Relaxed structures: Cmcm CrB(021) on C2/m Pt3Si(11-1)

4 cells of CrB(021) on 2 of Pt3Si(11-1), with [100] along [101]; the film is strained by −1.7% and −3.6% in the plane and +1.3% along its normal. The learned potential PET-MAD placed the film on the substrate, for up to three pairs of terminations. DFT then relaxed up to 6 Å on each side of the interface, with the rest of the substrate held and the rest of the film rigid, and the same atoms of each slab alone.

The interface (40 B, 40 Cr, 36 Pt and 12 Si atoms), relaxed in r2SCAN+rVV10:
128
Lattice="-2.8051 4.8663 0 -8.1738 -4.8663 0 0 0 38.4" pbc="T T F"
Pt -7.431 -4.317 7.29
Pt -4.746 0.55 7.29
Si -6.981 1.022 7.423
Si -1.492 1.022 7.423
Pt -8.344 -1.695 7.613
Pt -2.854 -1.695 7.613
Pt -5.64 -1.979 7.763
Pt -2.956 2.888 7.763
Pt -8.306 0.453 9.289
Pt -2.817 0.453 9.289
Si -7.098 -2.52 9.61
Si -4.413 2.346 9.61
Pt -8.251 -4.721 9.844
Pt -5.567 0.145 9.844
Pt -9.494 -2.18 10.106
Pt -4.005 -2.18 10.106
Pt -7.414 -1.021 11.548
Pt -1.925 -1.021 11.548
Pt -5.859 -3.299 11.799
Si -9.793 -0.531 11.797
Si -4.304 -0.531 11.797
Pt -3.175 1.568 11.799
Pt -8.637 -3.56 12.368
Pt -5.953 1.307 12.368
Pt -5.489 -1.264 13.654
Pt -2.805 3.602 13.654
Pt -8.272 -1.497 14.186
Pt -2.785 -1.519 14.175
Si -7.096 0.624 14.28
Si -1.611 0.629 14.265
Pt -6.66 -3.776 14.402
Pt -3.958 1.058 14.411
Pt -4.604 -2.588 16.037
Pt -0.278 -0.09 16.136
Pt -1.877 2.243 16.102
Si -4.251 2.671 16.146
Si -6.994 -2.177 16.234
Pt -5.777 -0.044 16.241
Pt -8.553 -0.28 16.718
Pt -3.017 -0.337 16.692
Pt -5.408 2.205 18.142
Pt -7.613 -3.423 18.177
Si -9.17 -1.49 18.608
Si -4.434 -0.074 18.574
Pt -2.087 1.247 18.736
Pt -5.219 -2.338 18.784
Pt -6.83 0.04 18.83
Pt -3.324 3.855 18.773
B -4.739 2.921 20.045
B -6.703 -3.15 20.069
B -8.144 -0.739 20.177
B -3.339 0.476 20.171
Cr -8.663 -2.691 20.865
Cr -3.887 -1.448 20.914
Cr -10.068 -0.253 20.909
Cr -5.281 0.986 20.867
Cr -6.351 -1.333 21.147
Cr -1.569 -0.114 21.13
Cr -7.772 1.124 21.141
Cr -2.977 2.342 21.125
B -6.827 -3.221 21.82
B -4.838 2.861 21.809
B -8.213 -0.788 21.869
B -3.428 0.445 21.864
B -8.223 -4.047 22.427
B -9.622 -1.617 22.43
B -4.835 -0.387 22.433
B -6.235 2.038 22.426
Cr -5.301 -2.302 23.219
Cr -6.7 0.133 23.213
Cr -1.912 1.348 23.212
Cr -3.318 3.778 23.215
Cr -7.802 -2.174 23.418
Cr -3.012 -0.953 23.417
Cr -9.206 0.268 23.42
Cr -4.419 1.487 23.416
B -8.262 -4.073 24.215
B -9.664 -1.639 24.217
B -4.875 -0.42 24.218
B -6.278 2.014 24.215
B -6.299 -1.262 24.786
B -1.511 -0.046 24.787
B -7.7 1.17 24.787
B -2.913 2.386 24.785
Cr -6.761 -3.164 25.588
Cr -8.163 -0.731 25.588
Cr -3.375 0.486 25.588
Cr -4.777 2.919 25.588
Cr -4.479 -1.822 25.779
Cr -5.881 0.612 25.779
Cr -1.093 1.828 25.779
Cr -2.496 4.261 25.779
B -6.338 -1.287 26.571
B -1.55 -0.07 26.571
B -7.741 1.146 26.571
B -2.952 2.363 26.571
B -7.757 -2.126 27.136
B -2.969 -0.91 27.136
B -9.16 0.307 27.136
B -4.371 1.523 27.136
Cr -8.214 -4.028 27.912
Cr -9.617 -1.595 27.912
Cr -4.828 -0.378 27.912
Cr -6.231 2.055 27.912
Cr -5.936 -2.682 28.128
Cr -7.339 -0.249 28.128
Cr -2.55 0.968 28.128
Cr -3.953 3.401 28.128
B -7.805 -2.159 28.918
B -3.017 -0.942 28.918
B -9.208 0.274 28.918
B -4.42 1.491 28.918
B -9.234 -3.002 29.456
B -4.446 -1.785 29.456
B -10.637 -0.569 29.456
B -5.848 0.648 29.456
Cr -6.29 -1.238 30.267
Cr -1.502 -0.022 30.267
Cr -7.692 1.195 30.267
Cr -2.904 2.412 30.267
Cr -7.395 -3.553 30.446
Cr -8.797 -1.12 30.446
Cr -4.009 0.097 30.446
Cr -5.412 2.53 30.446
B -4.51 -1.824 31.18
B -5.912 0.609 31.18
B -1.124 1.826 31.18
B -2.527 4.259 31.18

The strained slab of Cmcm CrB(021) alone (40 B and 40 Cr atoms), relaxed in r2SCAN+rVV10:
80
Lattice="-2.8051 4.8663 0 -8.1738 -4.8663 0 0 0 24" pbc="T T F"
B -6.711 -3.139 6.478
B -8.113 -0.706 6.478
B -3.325 0.511 6.478
B -4.728 2.944 6.478
Cr -8.61 -2.624 7.224
Cr -3.822 -1.407 7.223
Cr -10.013 -0.191 7.223
Cr -5.225 1.026 7.224
Cr -6.337 -1.295 7.389
Cr -1.549 -0.079 7.389
Cr -7.739 1.138 7.389
Cr -2.952 2.354 7.389
B -6.778 -3.18 8.201
B -8.181 -0.747 8.201
B -3.393 0.47 8.201
B -4.795 2.903 8.201
B -8.209 -4.021 8.748
B -9.611 -1.588 8.748
B -4.823 -0.371 8.748
B -6.226 2.062 8.748
Cr -5.289 -2.28 9.524
Cr -6.691 0.154 9.524
Cr -1.903 1.37 9.524
Cr -3.306 3.803 9.524
Cr -7.804 -2.154 9.754
Cr -3.016 -0.937 9.754
Cr -9.207 0.28 9.754
Cr -4.419 1.496 9.754
B -8.259 -4.055 10.532
B -9.662 -1.622 10.532
B -4.874 -0.405 10.532
B -6.276 2.028 10.532
B -6.292 -1.243 11.101
B -1.504 -0.027 11.101
B -7.695 1.19 11.101
B -2.907 2.406 11.101
Cr -6.753 -3.144 11.905
Cr -8.156 -0.711 11.905
Cr -3.368 0.505 11.905
Cr -4.77 2.938 11.905
Cr -4.471 -1.802 12.096
Cr -5.874 0.631 12.096
Cr -1.086 1.848 12.096
Cr -2.488 4.281 12.096
B -6.331 -1.267 12.889
B -1.543 -0.051 12.889
B -7.733 1.166 12.889
B -2.945 2.383 12.889
B -7.75 -2.107 13.453
B -2.962 -0.89 13.453
B -9.152 0.326 13.453
B -4.364 1.543 13.453
Cr -8.207 -4.008 14.229
Cr -9.609 -1.575 14.229
Cr -4.821 -0.359 14.229
Cr -6.224 2.075 14.229
Cr -5.929 -2.662 14.446
Cr -7.331 -0.229 14.446
Cr -2.543 0.987 14.446
Cr -3.946 3.421 14.446
B -7.798 -2.139 15.236
B -3.01 -0.923 15.236
B -9.201 0.294 15.236
B -4.412 1.51 15.236
B -9.227 -2.982 15.773
B -4.439 -1.766 15.773
B -10.629 -0.549 15.773
B -5.841 0.668 15.773
Cr -6.282 -1.219 16.585
Cr -1.494 -0.002 16.585
Cr -7.685 1.214 16.585
Cr -2.897 2.431 16.585
Cr -7.387 -3.533 16.763
Cr -8.79 -1.1 16.763
Cr -4.002 0.116 16.763
Cr -5.404 2.55 16.763
B -4.503 -1.804 17.497
B -5.905 0.629 17.497
B -1.117 1.845 17.497
B -2.519 4.279 17.497

The interface (40 B, 40 Cr, 36 Pt and 12 Si atoms), relaxed in r2SCAN+rVV10:
128
Lattice="-2.8051 4.8663 0 -8.1738 -4.8663 0 0 0 38.4" pbc="T T F"
Pt -7.431 -4.317 7.291
Pt -4.746 0.55 7.291
Si -6.981 1.022 7.425
Si -1.492 1.022 7.425
Pt -8.344 -1.695 7.614
Pt -2.854 -1.695 7.614
Pt -5.64 -1.979 7.765
Pt -2.956 2.888 7.765
Pt -8.306 0.453 9.29
Pt -2.817 0.453 9.29
Si -7.098 -2.52 9.612
Si -4.413 2.346 9.612
Pt -8.251 -4.721 9.846
Pt -5.567 0.145 9.846
Pt -9.494 -2.18 10.107
Pt -4.005 -2.18 10.107
Pt -7.414 -1.021 11.549
Pt -1.925 -1.021 11.549
Pt -5.859 -3.299 11.801
Si -9.793 -0.531 11.799
Si -4.304 -0.531 11.799
Pt -3.175 1.568 11.801
Pt -8.637 -3.56 12.37
Pt -5.953 1.307 12.37
Pt -5.489 -1.264 13.655
Pt -2.805 3.602 13.655
Pt -8.29 -1.511 14.151
Pt -2.786 -1.508 14.155
Si -7.104 0.622 14.275
Si -1.584 0.62 14.304
Pt -6.669 -3.78 14.412
Pt -3.958 1.106 14.406
Pt -4.551 -2.599 16.089
Pt -1.909 2.245 16.11
Si -6.922 -2.202 16.187
Pt -5.771 -0.07 16.178
Si -4.294 2.672 16.249
Pt -0.235 -0.038 16.268
Pt -8.498 -0.342 16.602
Pt -3.033 -0.326 16.626
Pt -8.131 -2.673 18.205
Pt -4.944 1.409 18.256
Si -3.381 -1.397 18.607
Si -9.693 0.126 18.552
Pt -5.507 -2.464 18.739
Pt -2.272 1.11 18.819
Pt -3.493 3.616 18.755
Pt -7.029 -0.117 18.857
Cr -8.363 -4.141 20.471
Cr -9.724 -1.723 20.464
Cr -4.936 -0.501 20.476
Cr -6.361 1.887 20.483
Cr -7.275 -1.909 20.665
Cr -2.481 -0.673 20.718
Cr -8.695 0.574 20.72
Cr -3.904 1.782 20.671
B -5.416 -2.405 21.403
B -6.822 -0.001 21.389
B -2.043 1.248 21.392
B -3.426 3.669 21.397
B -8.797 -2.787 21.987
B -4.004 -1.582 21.988
B -10.198 -0.36 21.983
B -5.405 0.845 21.991
Cr -6.92 -3.312 22.786
Cr -8.316 -0.88 22.777
Cr -3.527 0.339 22.782
Cr -4.931 2.764 22.783
Cr -5.814 -1.018 22.986
Cr -1.028 0.202 22.988
Cr -7.218 1.417 22.992
Cr -2.431 2.639 22.986
B -8.743 -2.759 23.775
B -3.952 -1.545 23.777
B -10.143 -0.327 23.775
B -5.354 0.887 23.776
B -2.53 -0.701 24.35
B -7.319 -1.916 24.354
B -8.721 0.513 24.35
B -3.931 1.732 24.354
Cr -5.448 -2.443 25.154
Cr -6.849 -0.009 25.157
Cr -2.061 1.208 25.157
Cr -3.464 3.641 25.155
Cr -7.736 -3.796 25.337
Cr -9.139 -1.362 25.337
Cr -4.351 -0.146 25.337
Cr -5.753 2.287 25.337
B -7.279 -1.894 26.135
B -2.491 -0.677 26.135
B -8.682 0.539 26.135
B -3.894 1.756 26.135
B -5.857 -1.055 26.698
B -1.069 0.162 26.698
B -7.26 1.379 26.698
B -2.472 2.595 26.698
Cr -8.788 -2.803 27.481
Cr -4 -1.587 27.481
Cr -10.191 -0.37 27.481
Cr -5.403 0.847 27.481
Cr -6.283 -2.937 27.671
Cr -7.685 -0.504 27.671
Cr -2.897 0.713 27.671
Cr -4.3 3.146 27.671
B -5.825 -1.032 28.495
B -1.037 0.185 28.495
B -7.228 1.402 28.495
B -2.44 2.618 28.495
B -7.807 -3.853 29.044
B -9.21 -1.42 29.044
B -4.422 -0.203 29.044
B -5.824 2.23 29.044
Cr -7.337 -1.945 29.782
Cr -2.549 -0.728 29.782
Cr -8.74 0.488 29.782
Cr -3.952 1.705 29.782
Cr -4.824 -2.067 30.038
Cr -6.226 0.366 30.038
Cr -1.438 1.583 30.038
Cr -2.84 4.016 30.038
B -7.681 -3.775 30.799
B -9.083 -1.342 30.799
B -4.295 -0.125 30.799
B -5.697 2.308 30.799
B -6.247 -2.94 31.148
B -7.65 -0.507 31.148
B -2.862 0.71 31.148
B -4.264 3.143 31.148

The strained slab of Cmcm CrB(021) alone (40 B and 40 Cr atoms), relaxed in r2SCAN+rVV10:
80
Lattice="-2.8051 4.8663 0 -8.1738 -4.8663 0 0 0 24" pbc="T T F"
Cr -8.345 -4.103 6.687
Cr -9.748 -1.67 6.687
Cr -4.959 -0.453 6.687
Cr -6.362 1.98 6.687
Cr -7.426 -1.92 6.876
Cr -2.638 -0.703 6.876
Cr -8.829 0.513 6.876
Cr -4.04 1.73 6.876
B -5.498 -2.408 7.429
B -6.9 0.025 7.429
B -2.112 1.242 7.429
B -3.515 3.675 7.429
B -8.902 -2.802 8.157
B -4.114 -1.586 8.157
B -10.305 -0.369 8.157
B -5.517 0.848 8.157
Cr -6.99 -3.302 8.916
Cr -8.392 -0.869 8.916
Cr -3.604 0.347 8.916
Cr -5.007 2.781 8.916
Cr -5.904 -1.011 9.117
Cr -1.116 0.206 9.117
Cr -7.307 1.422 9.117
Cr -2.518 2.639 9.117
B -8.831 -2.759 9.926
B -4.043 -1.542 9.926
B -10.233 -0.326 9.926
B -5.445 0.891 9.926
B -7.399 -1.911 10.501
B -2.611 -0.695 10.501
B -8.802 0.522 10.501
B -4.013 1.739 10.501
Cr -5.529 -2.436 11.289
Cr -6.932 -0.003 11.289
Cr -2.144 1.214 11.29
Cr -3.546 3.647 11.29
Cr -7.81 -3.784 11.485
Cr -9.212 -1.351 11.485
Cr -4.424 -0.134 11.485
Cr -5.826 2.299 11.485
B -7.353 -1.883 12.283
B -2.565 -0.666 12.283
B -8.756 0.551 12.283
B -3.967 1.767 12.283
B -5.931 -1.043 12.846
B -1.143 0.173 12.846
B -7.333 1.39 12.846
B -2.545 2.607 12.846
Cr -8.862 -2.792 13.628
Cr -4.074 -1.575 13.628
Cr -10.265 -0.359 13.628
Cr -5.476 0.858 13.628
Cr -6.356 -2.925 13.819
Cr -7.759 -0.492 13.819
Cr -2.971 0.724 13.819
Cr -4.373 3.158 13.819
B -5.899 -1.02 14.642
B -1.111 0.196 14.642
B -7.301 1.413 14.642
B -2.513 2.63 14.642
B -7.881 -3.841 15.192
B -9.283 -1.408 15.192
B -4.495 -0.192 15.192
B -5.898 2.241 15.192
Cr -7.411 -1.934 15.929
Cr -2.623 -0.717 15.929
Cr -8.813 0.5 15.929
Cr -4.025 1.716 15.929
Cr -4.897 -2.056 16.186
Cr -6.3 0.378 16.186
Cr -1.511 1.594 16.186
Cr -2.914 4.027 16.186
B -7.754 -3.764 16.947
B -9.157 -1.33 16.947
B -4.369 -0.114 16.947
B -5.771 2.319 16.947
B -6.321 -2.929 17.296
B -7.723 -0.496 17.296
B -2.935 0.721 17.296
B -4.338 3.154 17.296

The interface (40 B, 40 Cr, 36 Pt and 12 Si atoms), relaxed in r2SCAN+rVV10:
128
Lattice="-2.8051 4.8663 0 -8.1738 -4.8663 0 0 0 38.4" pbc="T T F"
Pt -8.675 0.436 7.234
Pt -3.186 0.436 7.234
Si -6.988 -2.385 7.5
Pt -5.875 -0.24 7.453
Si -4.304 2.482 7.5
Pt -3.191 4.627 7.453
Pt -9.405 -2.381 7.69
Pt -6.72 2.485 7.69
Si -9.916 -0.555 9.302
Si -4.426 -0.555 9.302
Pt -7.577 -1.024 9.466
Pt -2.088 -1.024 9.466
Pt -5.868 -3.272 9.636
Pt -3.183 1.595 9.636
Pt -8.648 -3.6 10.139
Pt -5.963 1.266 10.139
Pt -5.447 -1.229 11.382
Pt -2.763 3.638 11.382
Pt -8.277 -1.529 11.999
Pt -2.787 -1.529 11.999
Si -7.065 0.581 12.075
Si -1.575 0.581 12.075
Pt -6.632 -3.823 12.19
Pt -3.948 1.043 12.19
Pt -4.575 -2.637 13.819
Pt -1.891 2.229 13.819
Si -6.948 -2.175 13.934
Si -4.263 2.692 13.934
Pt -5.736 -0.067 14.003
Pt -0.253 -0.056 13.998
Pt -8.537 -0.34 14.547
Pt -3.05 -0.344 14.613
Pt -8.129 -2.831 15.869
Pt -5.439 1.985 15.866
Pt -2.759 1.788 16.326
Pt -5.484 -3.201 16.369
Si -4.235 -1.169 16.505
Si -9.711 -1.006 16.463
Pt -6.541 -0.524 16.627
Pt -1.039 -0.367 16.627
Pt -4.478 0.639 18.159
Pt -7.306 -4.349 18.45
Pt -8.328 -1.751 18.424
Pt -2.709 -1.563 18.403
Pt -5.057 -2.949 18.935
Si -1.726 0.608 18.867
Pt -2.882 2.708 18.867
Si -6.679 -0.162 19.03
B -9.655 -0.958 20.046
B -8.276 -3.241 20.098
B -3.596 -2.141 20.183
B -4.978 0.297 20.179
Cr -3.058 -0.22 20.924
Cr -7.785 -1.406 21.011
Cr -9.206 1.022 20.963
Cr -4.432 2.223 20.974
Cr -3.332 4.53 21.015
Cr -5.352 -1.549 21.23
Cr -6.737 0.895 21.219
Cr -1.932 2.075 21.192
B -9.661 -0.871 21.835
B -8.257 -3.326 21.869
B -4.881 0.343 21.906
B -6.269 2.791 21.905
B -4.851 3.622 22.448
B -6.857 -2.497 22.501
B -8.269 -0.039 22.493
B -3.467 1.167 22.475
Cr -1.594 0.644 23.239
Cr -2.99 3.083 23.238
Cr -6.392 -0.567 23.283
Cr -7.786 1.879 23.286
Cr -8.675 -1.919 23.459
Cr -3.875 -0.699 23.473
Cr -10.078 0.507 23.474
Cr -5.279 1.738 23.48
B -6.816 -2.453 24.274
B -8.219 -0.016 24.271
B -3.416 1.204 24.259
B -4.818 3.638 24.252
B -5.388 -1.607 24.838
B -6.79 0.826 24.839
B -2.001 2.04 24.824
B -3.401 4.473 24.828
Cr -8.31 -3.357 25.633
Cr -9.712 -0.924 25.633
Cr -4.924 0.293 25.633
Cr -6.327 2.726 25.633
Cr -7.206 -1.05 25.824
Cr -2.418 0.167 25.824
Cr -8.608 1.384 25.824
Cr -3.82 2.6 25.824
B -5.347 -1.584 26.617
B -6.749 0.849 26.617
B -1.961 2.066 26.617
B -3.363 4.499 26.617
B -8.716 -1.961 27.181
B -3.928 -0.745 27.181
B -10.118 0.472 27.181
B -5.33 1.688 27.181
Cr -6.856 -2.493 27.957
Cr -8.259 -0.06 27.957
Cr -3.471 1.157 27.957
Cr -4.873 3.59 27.957
Cr -5.748 -0.189 28.174
Cr -0.96 1.028 28.174
Cr -7.151 2.244 28.174
Cr -2.363 3.461 28.174
B -8.667 -1.929 28.964
B -3.879 -0.712 28.964
B -10.07 0.505 28.964
B -5.282 1.721 28.964
B -7.239 -1.086 29.502
B -2.45 0.131 29.502
B -8.641 1.347 29.502
B -3.853 2.564 29.502
Cr -5.395 -1.633 30.313
Cr -6.797 0.8 30.313
Cr -2.009 2.017 30.313
Cr -3.412 4.45 30.313
Cr -7.676 -2.968 30.492
Cr -9.078 -0.535 30.492
Cr -4.29 0.682 30.492
Cr -5.692 3.115 30.492
B -7.175 -1.047 31.226
B -2.386 0.17 31.226
B -8.577 1.386 31.226
B -3.789 2.603 31.226
